Relaxed structures from a DFT study of Al at the coincidence interface of Cu(001) with TiN(001)

They can include metastable forms and reference structures, such as a clean host or a free molecule. Learned potentials proposed many of the starting structures, and made any amorphous part.

A periodic cell (Cu105N36Ti36), relaxed in r2SCAN with the first 31 atoms held:
177
Lattice="-7.5849 5.0566 0 -5.0566 -7.5849 0 3.7924 -2.5283 23.6599" pbc="T T T"
Ti -2.956 -7.203 19.231
Ti -5.434 -5.484 19.231
N -3.381 -5.057 19.236
Ti -1.305 -4.626 19.229
Ti -8.009 -3.838 19.235
Ti -3.754 -2.96 19.229
N -1.678 -2.529 19.236
Ti 0.374 -2.102 19.231
N 2.525 -1.682 19.234
Ti -2.104 -0.383 19.231
N -0.001 -0.001 19.191
Ti -4.635 1.309 19.235
N -2.529 1.681 19.234
N -0.866 -6.723 19.313
N 0.861 -4.191 19.315
N -5.921 -3.395 19.315
Ti -6.322 -1.265 19.269
N -4.193 -0.863 19.313
Cu -1.182 -6.408 21.412
Cu 1.172 -3.877 21.412
Cu -6.232 -3.709 21.412
Cu -3.877 -1.178 21.412
Cu -6.346 -6.317 21.674
Cu -3.788 -6.297 21.678
Cu -1.272 -1.289 21.678
Cu 1.286 -1.269 21.674
Cu -1.25 -8.886 21.751
Cu -3.756 -3.778 21.751
Cu -1.303 -3.808 21.751
Cu -3.809 1.3 21.751
Cu -6.322 -1.265 21.855
Cu -5.068 -6.327 1.55
Cu -10.117 -3.799 1.542
Cu -7.591 -3.789 1.541
Cu -5.053 1.258 1.542
Cu -2.528 1.268 1.542
Cu -7.577 3.796 1.55
Cu -5.051 -3.802 1.565
Cu -2.53 -3.794 1.56
Cu -10.102 -1.258 1.566
Cu -7.586 -1.277 1.557
Cu -5.059 -1.254 1.557
Cu -2.542 -1.273 1.566
Cu -7.593 1.271 1.565
Cu -6.33 -5.058 3.33
Cu -11.373 -2.527 3.34
Cu -8.857 -2.541 3.349
Cu -6.323 -2.532 3.344
Cu -6.321 0 3.344
Cu -3.787 0.01 3.349
Cu -1.271 -0.005 3.34
Cu -6.314 2.527 3.33
Cu -3.794 2.527 3.332
Cu -3.795 -5.064 3.352
Cu -3.797 -2.528 3.356
Cu -1.265 -2.524 3.352
Cu -8.847 -0.004 3.355
Cu -5.076 -6.321 5.115
Cu -10.114 -3.821 5.139
Cu -7.591 -3.817 5.131
Cu -5.08 -3.806 5.124
Cu -2.529 -3.794 5.129
Cu -10.124 -1.28 5.147
Cu -7.586 -1.275 5.124
Cu -5.057 -1.257 5.124
Cu -2.519 -1.251 5.147
Cu 0.018 -1.267 5.115
Cu -7.564 1.275 5.124
Cu -5.053 1.285 5.131
Cu -2.529 1.289 5.14
Cu -3.819 -7.651 6.907
Cu -3.863 -5.084 6.9
Cu -8.844 -2.581 6.886
Cu -6.324 -2.55 6.901
Cu -3.807 -2.55 6.876
Cu -1.195 -2.505 6.9
Cu -8.837 0.018 6.877
Cu -6.319 0.018 6.901
Cu -3.799 0.049 6.887
Cu -1.24 0.063 6.907
Cu -6.363 -5.056 7.001
Cu -6.28 2.524 7.002
Cu -3.793 2.527 7.027
Cu -2.547 -6.428 8.494
Cu -2.511 -1.161 8.493
Cu -2.53 -3.794 8.551
Cu -5.06 -1.363 8.63
Cu -7.583 -1.17 8.632
Cu -7.599 -3.683 8.72
Cu -5.042 1.149 8.719
Cu -5.104 -6.341 8.774
Cu -5.044 -3.853 8.824
Cu 0.045 -1.247 8.773
Cu -7.598 1.32 8.824
Cu -10.037 -4.02 9.188
Cu -2.605 1.486 9.187
Cu -3.378 -5.166 10.272
Cu -1.678 -2.424 10.272
Cu -6.344 -2.483 10.434
Cu -8.909 -2.025 10.392
Cu -3.734 -0.509 10.39
Cu -6.296 -0.048 10.435
Cu -3.789 -7.512 10.563
Cu -1.271 -0.078 10.566
Cu -5.704 -5.234 10.957
Cu -1.082 -4.657 10.979
Cu -3.973 -2.933 10.98
Cu 0.649 -2.357 10.955
Cu -8.018 -4.158 11.058
Cu -4.618 1.625 11.057
N -2.963 -7.17 12.973
N -5.488 -5.47 12.98
Ti -3.365 -5.098 12.952
N -1.254 -4.644 12.977
Ti -10.125 -4.136 13
N -8.016 -3.794 13.015
Ti -5.913 -3.347 13.017
N -3.801 -2.945 12.978
Ti -1.69 -2.487 12.951
N 0.433 -2.119 12.978
Ti -8.376 -1.68 12.979
N -6.32 -1.266 13.015
Ti -4.265 -0.85 12.979
N -2.091 -0.418 12.972
Ti 0.001 0 12.989
Ti -6.728 0.816 13.017
N -4.624 1.262 13.015
Ti -2.515 1.605 13
N -3.37 -5.057 15.014
N -1.688 -2.53 15.014
N -8.426 -1.684 15.049
N -4.217 -0.848 15.048
N 0 -0.002 15.023
N -2.526 1.681 15.033
N -5.059 3.374 15.033
Ti -2.94 -7.152 15.081
Ti -5.474 -5.473 15.063
Ti -1.273 -4.633 15.062
Ti -8.011 -3.801 15.069
N -5.899 -3.373 15.058
Ti -3.785 -2.954 15.062
Ti 0.419 -2.113 15.063
Ti -6.321 -1.265 15.116
Ti -2.117 -0.433 15.081
N -6.743 0.842 15.058
Ti -4.632 1.27 15.07
Ti -2.534 -9.263 17.157
N -2.948 -7.165 17.191
Ti -0.838 -6.74 17.186
N -5.475 -5.477 17.184
Ti -3.366 -5.066 17.156
N -1.264 -4.634 17.186
Ti 0.841 -4.221 17.183
N -8.004 -3.792 17.197
Ti -5.9 -3.365 17.184
N -3.794 -2.951 17.187
Ti -1.693 -2.52 17.156
N 0.416 -2.11 17.183
N -6.322 -1.265 17.235
Ti -4.22 -0.846 17.187
N -2.11 -0.422 17.191
Ti -0.001 -0.001 17.154
N -4.639 1.263 17.197
Ti -2.525 1.675 17.157
Cu -2.514 -7.561 23.396
Cu 0.002 -7.611 23.435
Cu -2.508 -5.087 23.438
Cu -0.027 -5.061 23.433
Cu -7.553 -5.035 23.434
Cu -5.082 -5.043 23.397
Cu 2.492 -2.553 23.434
Cu -5.033 -2.526 23.433
Cu -2.552 -2.501 23.439
Cu 0.022 -2.544 23.397
Cu -5.062 0.023 23.435
Cu -2.546 -0.026 23.396
Cu -0.002 -0.001 23.421

A slab (AlCu104N36Ti36), relaxed in r2SCAN with the first 31 atoms held:
177
Lattice="-7.5849 5.0566 0 -5.0566 -7.5849 0 0 0 35.75" pbc="T T F"
Ti -5.434 -5.484 12.796
N -3.381 -5.057 12.801
Ti -8.009 -3.838 12.8
Ti -3.754 -2.96 12.795
Ti -10.541 -2.147 12.797
Ti -6.322 -1.265 12.835
Ti -2.104 -0.383 12.797
N -0.001 -0.001 12.756
Ti -8.89 0.43 12.795
Ti -4.635 1.309 12.8
N -2.529 1.681 12.799
N -9.263 2.527 12.801
Ti -7.211 2.954 12.796
N -5.06 3.374 12.799
N -5.921 -3.395 12.881
N -8.451 -1.667 12.879
N -4.193 -0.863 12.879
N -6.724 0.865 12.881
Cu -6.232 -3.709 14.977
Cu -8.767 -1.352 14.977
Cu -3.877 -1.178 14.977
Cu -6.413 1.179 14.977
Cu -6.346 -6.317 15.24
Cu -1.272 -1.289 15.243
Cu -11.373 -1.241 15.243
Cu -6.299 3.787 15.24
Cu -8.835 -3.83 15.317
Cu -3.756 -3.778 15.316
Cu -8.888 1.248 15.316
Cu -3.809 1.3 15.317
Cu -6.322 -1.265 15.42
N -5.481 -5.48 6.497
N -8.008 -3.792 6.499
N -3.796 -2.951 6.499
N -10.537 -2.107 6.498
N -6.323 -1.265 6.51
N -2.108 -0.423 6.498
N -8.85 0.421 6.499
N -4.637 1.262 6.5
N -7.164 2.95 6.498
Ti -1.691 -2.53 6.649
Ti -10.954 0 6.648
Ti -0.002 -0.001 6.64
Ti -2.531 1.688 6.649
Ti -5.058 3.366 6.649
Ti -5.899 -3.368 6.661
Ti -8.425 -1.689 6.661
Ti -4.221 -0.842 6.661
Ti -6.747 0.837 6.661
N -5.9 -3.369 8.628
N -1.689 -2.528 8.605
N -8.426 -1.688 8.629
N -4.219 -0.842 8.629
N -10.956 -0.002 8.605
N -0.002 -0.001 8.594
N -6.745 0.839 8.628
N -2.53 1.686 8.606
N -5.059 3.369 8.606
Ti -5.478 -5.474 8.655
Ti -8.005 -3.792 8.66
Ti -3.796 -2.947 8.66
Ti -10.532 -2.109 8.656
Ti -6.323 -1.265 8.674
Ti -2.114 -0.421 8.656
Ti -8.849 0.417 8.66
Ti -4.64 1.262 8.66
Ti -7.167 2.944 8.655
Ti -5.904 -3.371 10.73
Ti -1.689 -2.526 10.706
Ti -8.429 -1.686 10.731
Ti -4.218 -0.844 10.731
Ti -10.957 -0.004 10.706
Ti -0.002 -0.001 10.709
Ti -6.741 0.841 10.73
Ti -2.529 1.685 10.707
Ti -5.06 3.37 10.707
N -5.477 -5.478 10.764
N -8.006 -3.791 10.775
N -3.797 -2.949 10.774
N -10.535 -2.11 10.765
N -6.323 -1.265 10.804
N -2.111 -0.42 10.765
N -8.849 0.419 10.773
N -4.639 1.261 10.776
N -7.169 2.948 10.764
Cu -7.554 -5.034 17
Cu -5.081 -5.042 16.96
Cu -7.583 -2.553 16.998
Cu -10.099 -2.504 16.96
Cu -5.032 -2.524 16.998
Cu -2.55 -2.497 17.001
Cu -10.093 -0.031 17
Cu -7.611 -0.002 16.998
Cu -5.061 0.025 17.001
Cu -2.545 -0.023 16.962
Cu -0.001 0 16.988
Cu -7.563 2.514 16.962
Cu -5.09 2.507 17.001
Cu -6.323 -6.325 18.768
Cu -8.861 -3.793 18.779
Cu -6.31 -3.787 18.787
Cu -3.791 -3.804 18.774
Cu -11.384 -1.259 18.769
Cu -8.847 -1.273 18.786
Cu -6.322 -1.264 18.782
Cu -3.797 -1.253 18.789
Cu -1.259 -1.265 18.772
Cu -8.854 1.277 18.778
Cu -6.333 1.262 18.789
Cu -3.78 1.269 18.777
Cu -6.318 3.802 18.769
Cu -5.056 -7.579 20.57
Cu -7.579 -5.051 20.569
Cu -5.058 -5.06 20.571
Cu -10.122 -2.52 20.572
Cu -7.586 -2.531 20.571
Cu -5.05 -2.529 20.572
Cu -2.534 -2.527 20.569
Cu -10.114 -0.001 20.572
Cu -7.594 0.002 20.571
Cu -5.056 0.008 20.57
Cu -2.521 0.001 20.57
Cu -7.582 2.54 20.567
Cu -5.057 2.53 20.568
Cu -6.32 -1.262 22.345
Cu -8.851 1.272 22.349
Cu -6.319 -6.316 22.364
Cu -8.85 -3.79 22.351
Cu -6.318 -3.787 22.36
Cu -3.793 -3.794 22.364
Cu -11.38 -1.258 22.372
Cu -8.85 -1.263 22.36
Cu -3.792 -1.259 22.356
Cu -1.265 -1.262 22.352
Cu -6.323 1.268 22.35
Cu -3.787 1.27 22.35
Cu -6.321 3.799 22.357
Cu -7.589 -5.05 24.149
Cu -10.11 -2.528 24.145
Cu -7.581 -2.522 24.145
Cu -2.528 -2.522 24.148
Cu -10.101 0.009 24.147
Cu -7.581 0.004 24.137
Cu -5.056 0.008 24.136
Cu -2.527 0.005 24.146
Cu -0.006 -0.005 24.148
Cu -7.59 2.528 24.142
Cu -5.063 2.53 24.137
Cu -5.062 -5.047 24.158
Cu -5.052 -2.518 24.15
Cu -8.858 -3.785 25.932
Cu -6.322 -3.783 25.949
Cu -11.374 -1.259 25.916
Cu -8.843 -1.262 25.943
Cu -6.316 -1.251 25.934
Cu -1.261 -1.264 25.949
Cu -3.786 -1.25 25.939
Cu -8.851 1.26 25.947
Cu -6.326 1.269 25.933
Cu -3.797 1.274 25.932
Cu -6.328 3.797 25.938
Cu -6.313 -6.316 25.954
Cu -3.791 -3.796 25.953
Cu -7.629 -5.05 27.68
Cu -10.077 -2.558 27.693
Cu -7.57 -2.526 27.685
Cu -5.052 -2.482 27.682
Cu -2.532 -2.516 27.685
Cu -10.072 0.019 27.722
Cu -7.562 -0.005 27.68
Cu -5.048 0.024 27.671
Cu -2.53 0.009 27.684
Cu -7.595 2.512 27.684
Cu -5.08 2.53 27.673
Cu -7.595 5.021 27.719
Al -5.101 -5.01 27.82
Cu -11.338 -1.298 29.28

A slab (AlCu104N36Ti36), relaxed in r2SCAN with the first 31 atoms held:
177
Lattice="-7.5849 5.0566 0 -5.0566 -7.5849 0 0 0 35.75" pbc="T T F"
Ti -5.434 -5.484 12.796
N -3.381 -5.057 12.801
Ti -8.009 -3.838 12.8
Ti -3.754 -2.96 12.795
Ti -10.541 -2.147 12.797
Ti -6.322 -1.265 12.835
Ti -2.104 -0.383 12.797
N -0.001 -0.001 12.756
Ti -8.89 0.43 12.795
Ti -4.635 1.309 12.8
N -2.529 1.681 12.799
N -9.263 2.527 12.801
Ti -7.211 2.954 12.796
N -5.06 3.374 12.799
N -5.921 -3.395 12.881
N -8.451 -1.667 12.879
N -4.193 -0.863 12.879
N -6.724 0.865 12.881
Cu -6.232 -3.709 14.977
Cu -8.767 -1.352 14.977
Cu -3.877 -1.178 14.977
Cu -6.413 1.179 14.977
Cu -6.346 -6.317 15.24
Cu -1.272 -1.289 15.243
Cu -11.373 -1.241 15.243
Cu -6.299 3.787 15.24
Cu -8.835 -3.83 15.317
Cu -3.756 -3.778 15.316
Cu -8.888 1.248 15.316
Cu -3.809 1.3 15.317
Cu -6.322 -1.265 15.42
N -5.481 -5.48 6.497
N -8.008 -3.792 6.5
N -3.796 -2.951 6.499
N -10.537 -2.108 6.498
N -6.323 -1.266 6.51
N -2.108 -0.424 6.498
N -8.85 0.42 6.499
N -4.637 1.261 6.5
N -7.164 2.949 6.497
Ti -1.691 -2.531 6.649
Ti -10.955 -0.001 6.649
Ti -0.002 -0.002 6.641
Ti -2.531 1.687 6.649
Ti -5.058 3.366 6.649
Ti -5.899 -3.369 6.661
Ti -8.425 -1.689 6.661
Ti -4.22 -0.842 6.662
Ti -6.746 0.837 6.661
N -5.9 -3.369 8.628
N -1.689 -2.529 8.605
N -8.426 -1.688 8.629
N -4.219 -0.843 8.629
N -10.956 -0.002 8.605
N -0.002 -0.001 8.594
N -6.745 0.838 8.628
N -2.53 1.686 8.606
N -5.059 3.368 8.606
Ti -5.478 -5.475 8.656
Ti -8.005 -3.792 8.66
Ti -3.796 -2.948 8.66
Ti -10.532 -2.11 8.656
Ti -6.323 -1.266 8.675
Ti -2.113 -0.421 8.656
Ti -8.849 0.417 8.66
Ti -4.64 1.261 8.66
Ti -7.167 2.944 8.656
Ti -5.904 -3.371 10.73
Ti -1.688 -2.527 10.706
Ti -8.428 -1.686 10.731
Ti -4.217 -0.845 10.731
Ti -10.957 -0.004 10.706
Ti -0.002 -0.001 10.709
Ti -6.742 0.84 10.73
Ti -2.529 1.685 10.707
Ti -5.06 3.369 10.707
N -5.477 -5.478 10.764
N -8.006 -3.791 10.776
N -3.797 -2.949 10.774
N -10.535 -2.111 10.765
N -6.323 -1.265 10.804
N -2.111 -0.42 10.765
N -8.849 0.419 10.773
N -4.639 1.261 10.776
N -7.169 2.947 10.764
Cu -7.555 -5.036 17
Cu -5.083 -5.044 16.96
Cu -7.584 -2.555 16.998
Cu -10.1 -2.508 16.962
Cu -5.035 -2.527 16.998
Cu -2.552 -2.498 17.001
Cu -10.094 -0.034 17.001
Cu -7.612 -0.005 16.998
Cu -5.062 0.022 17
Cu -2.546 -0.024 16.963
Cu -0.003 -0.002 16.988
Cu -7.564 2.511 16.96
Cu -5.092 2.504 17.001
Cu -6.326 -6.33 18.77
Cu -8.863 -3.799 18.778
Cu -6.313 -3.791 18.788
Cu -3.792 -3.808 18.775
Cu -11.387 -1.264 18.768
Cu -8.848 -1.277 18.787
Cu -6.324 -1.268 18.783
Cu -3.8 -1.258 18.789
Cu -1.262 -1.271 18.771
Cu -8.855 1.275 18.776
Cu -6.336 1.256 18.79
Cu -3.784 1.265 18.779
Cu -6.322 3.796 18.77
Cu -7.585 -5.059 20.571
Cu -5.06 -5.066 20.571
Cu -10.126 -2.527 20.567
Cu -7.59 -2.537 20.573
Cu -5.051 -2.535 20.573
Cu -2.536 -2.533 20.573
Cu -10.115 -0.005 20.568
Cu -7.599 -0.002 20.574
Cu -5.059 0 20.573
Cu -2.524 -0.01 20.568
Cu -0.004 -0.004 20.57
Cu -7.589 2.531 20.572
Cu -5.064 2.522 20.569
Cu -8.858 -3.797 22.347
Cu -6.325 -1.269 22.343
Cu -3.791 1.258 22.349
Cu -6.325 -6.329 22.36
Cu -6.322 -3.797 22.355
Cu -3.794 -3.8 22.368
Cu -11.383 -1.267 22.361
Cu -8.857 -1.271 22.362
Cu -3.794 -1.269 22.363
Cu -1.268 -1.272 22.363
Cu -8.859 1.263 22.361
Cu -6.329 1.26 22.354
Cu -6.327 3.789 22.361
Cu -7.593 -5.054 24.139
Cu -5.067 -5.062 24.149
Cu -10.118 -2.54 24.148
Cu -7.59 -2.536 24.139
Cu -5.069 -2.529 24.145
Cu -7.587 -0.011 24.14
Cu -5.065 -0.002 24.139
Cu -2.534 0 24.148
Cu -5.057 2.518 24.136
Cu -2.533 -2.53 24.165
Cu -10.116 -0.012 24.154
Cu -0.004 -0.006 24.15
Cu -7.586 2.516 24.151
Cu -6.325 -6.317 25.942
Cu -8.86 -3.794 25.941
Cu -6.325 -3.797 25.944
Cu -3.801 -3.805 25.936
Cu -11.387 -1.278 25.936
Cu -8.86 -1.277 25.942
Cu -6.334 -1.269 25.938
Cu -3.804 -1.263 25.936
Cu -1.26 -1.262 25.941
Cu -8.854 1.246 25.944
Cu -6.321 1.252 25.939
Cu -3.793 1.264 25.935
Cu -6.321 3.779 25.939
Cu -7.597 -5.051 27.677
Cu -5.086 -5.04 27.714
Cu -10.103 -2.569 27.707
Cu -7.588 -2.533 27.677
Cu -5.069 -2.525 27.682
Cu -10.097 0.009 27.719
Cu -7.581 -0.011 27.684
Cu -5.062 -0.007 27.68
Cu -2.545 0.009 27.685
Cu -0.035 -0.036 27.713
Cu -7.577 2.509 27.687
Cu -5.056 2.506 27.674
Al -2.528 -2.525 27.774
Cu -11.386 -1.28 29.253

A slab (AlCu104N36Ti36), relaxed in r2SCAN with the first 31 atoms held:
177
Lattice="-7.5849 5.0566 0 -5.0566 -7.5849 0 0 0 35.75" pbc="T T F"
Ti -5.434 -5.484 12.796
N -3.381 -5.057 12.801
Ti -8.009 -3.838 12.8
Ti -3.754 -2.96 12.795
Ti -10.541 -2.147 12.797
Ti -6.322 -1.265 12.835
Ti -2.104 -0.383 12.797
N -0.001 -0.001 12.756
Ti -8.89 0.43 12.795
Ti -4.635 1.309 12.8
N -2.529 1.681 12.799
N -9.263 2.527 12.801
Ti -7.211 2.954 12.796
N -5.06 3.374 12.799
N -5.921 -3.395 12.881
N -8.451 -1.667 12.879
N -4.193 -0.863 12.879
N -6.724 0.865 12.881
Cu -6.232 -3.709 14.977
Cu -8.767 -1.352 14.977
Cu -3.877 -1.178 14.977
Cu -6.413 1.179 14.977
Cu -6.346 -6.317 15.24
Cu -1.272 -1.289 15.243
Cu -11.373 -1.241 15.243
Cu -6.299 3.787 15.24
Cu -8.835 -3.83 15.317
Cu -3.756 -3.778 15.316
Cu -8.888 1.248 15.316
Cu -3.809 1.3 15.317
Cu -6.322 -1.265 15.42
N -5.481 -5.479 6.498
N -8.009 -3.791 6.499
N -3.796 -2.95 6.499
N -10.537 -2.107 6.498
N -6.323 -1.264 6.511
N -2.108 -0.422 6.498
N -8.849 0.421 6.499
N -4.637 1.262 6.5
N -7.164 2.95 6.497
Ti -7.588 -5.896 6.649
Ti -1.691 -2.529 6.649
Ti -10.954 0.001 6.649
Ti -0.002 0 6.641
Ti -5.058 3.367 6.649
Ti -5.899 -3.367 6.661
Ti -8.425 -1.688 6.661
Ti -4.22 -0.841 6.662
Ti -6.746 0.838 6.661
N -3.371 -5.058 8.605
N -5.9 -3.368 8.628
N -1.689 -2.528 8.605
N -8.426 -1.687 8.629
N -4.219 -0.842 8.629
N -0.002 0 8.594
N -6.745 0.839 8.628
N -2.529 1.687 8.606
N -5.059 3.369 8.606
Ti -5.478 -5.474 8.655
Ti -8.005 -3.791 8.66
Ti -3.796 -2.947 8.66
Ti -10.532 -2.109 8.656
Ti -6.323 -1.265 8.675
Ti -2.113 -0.421 8.656
Ti -8.85 0.418 8.66
Ti -4.64 1.262 8.66
Ti -7.167 2.945 8.655
Ti -5.904 -3.371 10.729
Ti -1.688 -2.526 10.706
Ti -8.428 -1.686 10.731
Ti -4.218 -0.844 10.731
Ti -10.957 -0.004 10.706
Ti -0.002 0 10.709
Ti -6.741 0.841 10.73
Ti -2.529 1.686 10.707
Ti -5.06 3.37 10.707
N -5.477 -5.478 10.764
N -8.006 -3.791 10.775
N -3.797 -2.949 10.774
N -10.535 -2.11 10.765
N -6.323 -1.265 10.804
N -2.111 -0.419 10.765
N -8.849 0.419 10.774
N -4.639 1.261 10.776
N -7.169 2.948 10.764
Cu -7.552 -5.033 16.998
Cu -5.081 -5.041 16.962
Cu -7.584 -2.551 16.997
Cu -10.099 -2.503 16.961
Cu -5.033 -2.524 16.998
Cu -2.551 -2.495 17
Cu -10.092 -0.029 17.002
Cu -7.611 -0.001 16.998
Cu -5.061 0.026 17
Cu -2.544 -0.022 16.963
Cu -0.002 0.001 16.988
Cu -7.563 2.515 16.96
Cu -5.089 2.509 17.002
Cu -6.324 -6.322 18.77
Cu -8.859 -3.792 18.777
Cu -6.312 -3.784 18.788
Cu -3.789 -3.8 18.776
Cu -11.383 -1.258 18.768
Cu -8.844 -1.271 18.787
Cu -6.321 -1.262 18.781
Cu -3.797 -1.25 18.789
Cu -1.258 -1.265 18.772
Cu -8.853 1.282 18.778
Cu -6.333 1.263 18.788
Cu -3.781 1.273 18.777
Cu -6.318 3.802 18.77
Cu -5.056 -7.578 20.567
Cu -5.058 -5.056 20.567
Cu -7.582 -5.049 20.574
Cu -10.119 -2.519 20.567
Cu -7.586 -2.527 20.577
Cu -5.05 -2.523 20.572
Cu -2.533 -2.521 20.574
Cu -10.11 0.004 20.568
Cu -7.591 0.006 20.572
Cu -5.056 0.012 20.57
Cu -2.523 0.003 20.569
Cu -7.58 2.54 20.574
Cu -5.058 2.531 20.569
Cu -6.32 -6.315 22.36
Cu -8.853 -3.786 22.351
Cu -6.317 -3.785 22.356
Cu -3.792 -3.79 22.358
Cu -11.378 -1.256 22.356
Cu -8.85 -1.258 22.361
Cu -6.32 -1.253 22.352
Cu -3.795 -1.254 22.362
Cu -1.263 -1.256 22.353
Cu -8.849 1.273 22.351
Cu -6.319 1.271 22.362
Cu -3.789 1.268 22.357
Cu -6.318 3.803 22.36
Cu -5.052 -7.578 24.147
Cu -5.059 -5.051 24.147
Cu -7.586 -5.043 24.141
Cu -10.11 -2.517 24.147
Cu -7.582 -2.524 24.141
Cu -5.057 -2.523 24.144
Cu -2.524 -2.52 24.141
Cu -10.114 0.011 24.146
Cu -7.589 0.01 24.145
Cu -2.522 0.006 24.146
Cu -7.588 2.538 24.142
Cu -5.054 2.54 24.145
Cu -5.057 0.009 24.162
Cu -6.318 -6.316 25.937
Cu -8.85 -3.769 25.945
Cu -6.318 -3.795 25.945
Cu -3.796 -3.787 25.938
Cu -11.377 -1.254 25.931
Cu -8.85 -1.251 25.938
Cu -6.323 -1.262 25.934
Cu -3.784 -1.257 25.934
Cu -1.25 -1.254 25.945
Cu -8.861 1.273 25.945
Cu -6.329 1.277 25.934
Cu -3.787 1.281 25.934
Cu -6.314 3.806 25.938
Cu -7.6 -5.046 27.684
Cu -5.089 -5.034 27.706
Cu -10.081 -2.531 27.706
Cu -7.567 -2.52 27.684
Cu -5.05 -2.521 27.684
Cu -2.526 -2.503 27.683
Cu -10.1 0.041 27.706
Cu -7.588 0.004 27.684
Cu -2.524 0.015 27.685
Cu -7.584 2.523 27.685
Cu -5.06 2.541 27.682
Cu -7.597 5.035 27.704
Al -5.057 0.01 27.771
Cu -11.38 -1.255 29.246
